Relaxed structures: P42/mnm MgF2(100) on Cmce Ba5Sb4(100)

6 cells of MgF2(100) on 1 of Ba5Sb4(100), with [001] along [010]; the film is strained by −0.2% and −0.7% in the plane and +0.7% along its normal. The learned potential PET-MAD placed the film on the substrate, for up to three pairs of terminations. DFT then relaxed up to 6 Å on each side of the interface, with the rest of the substrate held and the rest of the film rigid, and the same atoms of each slab alone.

The interface (30 Ba, 96 F, 48 Mg and 24 Sb atoms), relaxed in r2SCAN+rVV10:
198
Lattice="9.0642 0 0 0 9.1066 0 0 0 57.6" pbc="T T F"
Sb 9.062 -0.001 6.563
Sb 4.533 4.553 6.567
Ba 2.857 1.688 7.456
Ba 7.39 2.866 7.462
Ba 1.677 6.245 7.457
Ba 6.205 7.418 7.462
Sb 5.549 1.024 9.961
Sb 1.018 3.528 9.959
Sb 8.053 5.58 9.96
Sb 3.52 8.085 9.966
Ba 4.533 4.554 10.053
Ba 9.063 9.105 10.053
Ba 2.992 1.511 12.6
Ba 7.524 3.042 12.6
Ba 1.54 6.064 12.6
Ba 6.072 7.596 12.6
Sb 0 0 13.536
Sb 4.532 4.553 13.536
Sb 4.532 0 15.366
Sb 0 4.553 15.366
Ba 7.524 1.511 16.302
Ba 2.992 3.042 16.302
Ba 6.072 6.064 16.302
Ba 1.54 7.596 16.302
Ba 4.532 0 18.904
Sb 1.024 1.03 18.904
Sb 5.556 3.524 18.904
Ba 0 4.553 18.904
Sb 3.509 5.583 18.904
Sb 8.041 8.077 18.904
Ba 7.524 1.511 21.507
Ba 2.992 3.042 21.507
Ba 6.072 6.064 21.507
Ba 1.54 7.596 21.507
Sb 4.532 0 22.442
Sb 0 4.553 22.442
Sb 0 0 24.272
Sb 4.532 4.553 24.272
Ba 2.992 1.511 25.208
Ba 7.524 3.042 25.208
Ba 1.54 6.064 25.208
Ba 6.072 7.596 25.208
Ba 8.992 0.014 27.766
Sb 5.521 1.028 27.837
Sb 1.005 3.53 27.832
Ba 4.558 4.552 27.79
Sb 8.027 5.572 27.82
Sb 3.503 8.078 27.841
Ba 1.562 6.194 30.294
Ba 2.917 1.603 30.397
Ba 7.525 3.037 30.55
Ba 5.97 7.565 30.618
Sb 8.968 9.047 31.113
Sb 4.525 4.472 31.202
F 4.94 1.018 32.51
F 8.116 5.702 32.517
F 1.905 6.407 32.841
F 2.164 1.939 32.894
F 7.888 2.34 33.063
F 5.202 6.965 33.097
Mg 0.464 1.163 33.634
Mg 6.515 5.632 33.748
Mg 3.578 5.72 33.652
Mg 6.531 1.131 33.789
Mg 3.539 1.092 33.936
Mg 0.467 5.673 33.898
F 1.994 0.132 34.629
F 2.005 4.686 34.62
F 8.026 0.222 34.668
F 5.025 4.808 34.729
F 5.064 0.227 34.81
F 8.021 4.747 34.76
F 0.509 2.442 35.189
F 3.554 2.489 35.24
F 6.449 2.481 35.221
F 0.464 7.046 35.223
F 3.486 7.012 35.186
F 6.625 6.999 35.222
Mg 8.037 3.338 36.104
Mg 1.995 3.383 36.101
Mg 2.006 7.939 36.114
Mg 5.041 7.875 36.1
Mg 8.047 7.981 36.142
Mg 5.017 3.439 36.166
F 0.485 4.293 37.005
F 3.483 4.314 37.025
F 6.554 4.287 37.045
F 3.522 8.842 37.008
F 6.523 8.837 37.04
F 0.507 8.869 37.015
F 2.002 2.021 37.537
F 8.042 2 37.531
F 5.021 6.549 37.533
F 1.997 6.577 37.541
F 5.018 2.042 37.567
F 8.051 6.594 37.563
Mg 0.49 1.103 38.451
Mg 3.511 1.103 38.451
Mg 6.533 1.103 38.451
Mg 0.49 5.657 38.451
Mg 3.511 5.657 38.451
Mg 6.533 5.657 38.451
F 2 0.179 39.338
F 5.022 0.179 39.338
F 8.043 0.179 39.338
F 2 4.733 39.338
F 5.022 4.733 39.338
F 8.043 4.733 39.338
F 0.489 2.457 39.871
F 3.511 2.457 39.871
F 6.532 2.457 39.871
F 0.489 7.01 39.871
F 3.511 7.01 39.871
F 6.532 7.01 39.871
Mg 2 3.38 40.758
Mg 5.021 3.38 40.758
Mg 8.043 3.38 40.758
Mg 2 7.933 40.758
Mg 5.021 7.933 40.758
Mg 8.043 7.933 40.758
F 0.489 4.304 41.647
F 3.511 4.304 41.647
F 6.532 4.304 41.647
F 0.489 8.857 41.647
F 3.511 8.857 41.647
F 6.532 8.857 41.647
F 2 2.024 42.176
F 5.022 2.024 42.176
F 8.043 2.024 42.176
F 2 6.577 42.176
F 5.022 6.577 42.176
F 8.043 6.577 42.176
Mg 0.49 1.103 43.068
Mg 3.511 1.103 43.068
Mg 6.533 1.103 43.068
Mg 0.49 5.657 43.068
Mg 3.511 5.657 43.068
Mg 6.533 5.657 43.068
F 2 0.179 43.956
F 5.022 0.179 43.956
F 8.043 0.179 43.956
F 2 4.733 43.956
F 5.022 4.733 43.956
F 8.043 4.733 43.956
F 0.489 2.457 44.488
F 3.511 2.457 44.488
F 6.532 2.457 44.488
F 0.489 7.01 44.488
F 3.511 7.01 44.488
F 6.532 7.01 44.488
Mg 2 3.38 45.376
Mg 5.021 3.38 45.376
Mg 8.043 3.38 45.376
Mg 2 7.933 45.376
Mg 5.021 7.933 45.376
Mg 8.043 7.933 45.376
F 0.489 4.311 46.26
F 3.511 4.311 46.26
F 6.532 4.311 46.26
F 0.489 8.865 46.26
F 3.511 8.865 46.26
F 6.532 8.865 46.26
F 2 2.041 46.823
F 5.022 2.041 46.823
F 8.043 2.041 46.823
F 2 6.594 46.823
F 5.022 6.594 46.823
F 8.043 6.594 46.823
Mg 0.49 1.1 47.699
Mg 3.511 1.1 47.699
Mg 6.532 1.1 47.699
Mg 0.49 5.653 47.699
Mg 3.511 5.653 47.699
Mg 6.532 5.653 47.699
F 2 0.138 48.562
F 5.021 0.138 48.562
F 8.043 0.138 48.562
F 2 4.691 48.562
F 5.021 4.691 48.562
F 8.043 4.691 48.562
F 0.49 2.355 49.212
F 3.511 2.355 49.212
F 6.533 2.355 49.212
F 0.49 6.908 49.212
F 3.511 6.908 49.212
F 6.533 6.908 49.212
Mg 2 3.434 50.045
Mg 5.021 3.434 50.045
Mg 8.043 3.434 50.045
Mg 2 7.987 50.045
Mg 5.021 7.987 50.045
Mg 8.043 7.987 50.045
F 0.489 4.052 51.018
F 3.511 4.052 51.018
F 6.532 4.052 51.018
F 0.489 8.606 51.018
F 3.511 8.606 51.018
F 6.532 8.606 51.018

The strained slab of P42/mnm MgF2(100) alone (96 F and 48 Mg atoms), relaxed in r2SCAN+rVV10:
144
Lattice="9.0642 0 0 0 9.1066 0 0 0 32" pbc="T T F"
F 1.979 1.795 6.912
F 5 1.795 6.912
F 8.022 1.795 6.912
F 1.979 6.348 6.912
F 5 6.348 6.912
F 8.022 6.348 6.912
Mg 0.468 1.161 7.866
Mg 3.489 1.161 7.866
Mg 6.511 1.161 7.866
Mg 0.468 5.714 7.866
Mg 3.489 5.714 7.866
Mg 6.511 5.714 7.866
F 1.979 0.079 8.698
F 5 0.079 8.698
F 8.022 0.079 8.698
F 1.979 4.633 8.698
F 5 4.633 8.698
F 8.022 4.633 8.698
F 0.468 2.413 9.352
F 3.49 2.413 9.352
F 6.511 2.413 9.352
F 0.468 6.966 9.352
F 3.49 6.966 9.352
F 6.511 6.966 9.352
Mg 1.979 3.377 10.207
Mg 5 3.377 10.207
Mg 8.022 3.377 10.207
Mg 1.979 7.931 10.207
Mg 5 7.931 10.207
Mg 8.022 7.931 10.207
F 0.468 4.319 11.087
F 3.489 4.319 11.087
F 6.511 4.319 11.087
F 0.468 8.873 11.087
F 3.489 8.873 11.087
F 6.511 8.873 11.087
F 1.979 2.042 11.657
F 5 2.042 11.657
F 8.022 2.042 11.657
F 1.979 6.596 11.657
F 5 6.596 11.657
F 8.022 6.596 11.657
Mg 0.468 1.106 12.538
Mg 3.49 1.106 12.538
Mg 6.511 1.106 12.538
Mg 0.468 5.66 12.538
Mg 3.49 5.66 12.538
Mg 6.511 5.66 12.538
F 1.978 0.182 13.425
F 5 0.182 13.425
F 8.021 0.182 13.425
F 1.978 4.736 13.425
F 5 4.736 13.425
F 8.021 4.736 13.425
F 0.468 2.459 13.958
F 3.489 2.459 13.958
F 6.511 2.459 13.958
F 0.468 7.013 13.958
F 3.489 7.013 13.958
F 6.511 7.013 13.958
Mg 1.978 3.383 14.845
Mg 5 3.383 14.845
Mg 8.021 3.383 14.845
Mg 1.978 7.936 14.845
Mg 5 7.936 14.845
Mg 8.021 7.936 14.845
F 0.468 4.307 15.734
F 3.489 4.307 15.734
F 6.511 4.307 15.734
F 0.468 8.86 15.734
F 3.489 8.86 15.734
F 6.511 8.86 15.734
F 1.978 2.027 16.263
F 5 2.027 16.263
F 8.021 2.027 16.263
F 1.978 6.58 16.263
F 5 6.58 16.263
F 8.021 6.58 16.263
Mg 0.468 1.106 17.155
Mg 3.49 1.106 17.155
Mg 6.511 1.106 17.155
Mg 0.468 5.66 17.155
Mg 3.49 5.66 17.155
Mg 6.511 5.66 17.155
F 1.978 0.182 18.043
F 5 0.182 18.043
F 8.021 0.182 18.043
F 1.978 4.736 18.043
F 5 4.736 18.043
F 8.021 4.736 18.043
F 0.468 2.459 18.575
F 3.489 2.459 18.575
F 6.511 2.459 18.575
F 0.468 7.013 18.575
F 3.489 7.013 18.575
F 6.511 7.013 18.575
Mg 1.978 3.383 19.463
Mg 5 3.383 19.463
Mg 8.021 3.383 19.463
Mg 1.978 7.936 19.463
Mg 5 7.936 19.463
Mg 8.021 7.936 19.463
F 0.468 4.314 20.347
F 3.489 4.314 20.347
F 6.511 4.314 20.347
F 0.468 8.867 20.347
F 3.489 8.867 20.347
F 6.511 8.867 20.347
F 1.978 2.044 20.91
F 5 2.044 20.91
F 8.021 2.044 20.91
F 1.978 6.597 20.91
F 5 6.597 20.91
F 8.021 6.597 20.91
Mg 0.468 1.103 21.786
Mg 3.489 1.103 21.786
Mg 6.511 1.103 21.786
Mg 0.468 5.656 21.786
Mg 3.489 5.656 21.786
Mg 6.511 5.656 21.786
F 1.978 0.141 22.648
F 5 0.141 22.648
F 8.021 0.141 22.648
F 1.978 4.694 22.648
F 5 4.694 22.648
F 8.021 4.694 22.648
F 0.468 2.357 23.299
F 3.49 2.357 23.299
F 6.511 2.357 23.299
F 0.468 6.911 23.299
F 3.49 6.911 23.299
F 6.511 6.911 23.299
Mg 1.978 3.437 24.132
Mg 4.999 3.437 24.132
Mg 8.021 3.437 24.132
Mg 1.978 7.99 24.132
Mg 4.999 7.99 24.132
Mg 8.021 7.99 24.132
F 0.467 4.055 25.105
F 3.489 4.055 25.105
F 6.51 4.055 25.105
F 0.467 8.609 25.105
F 3.489 8.609 25.105
F 6.51 8.609 25.105
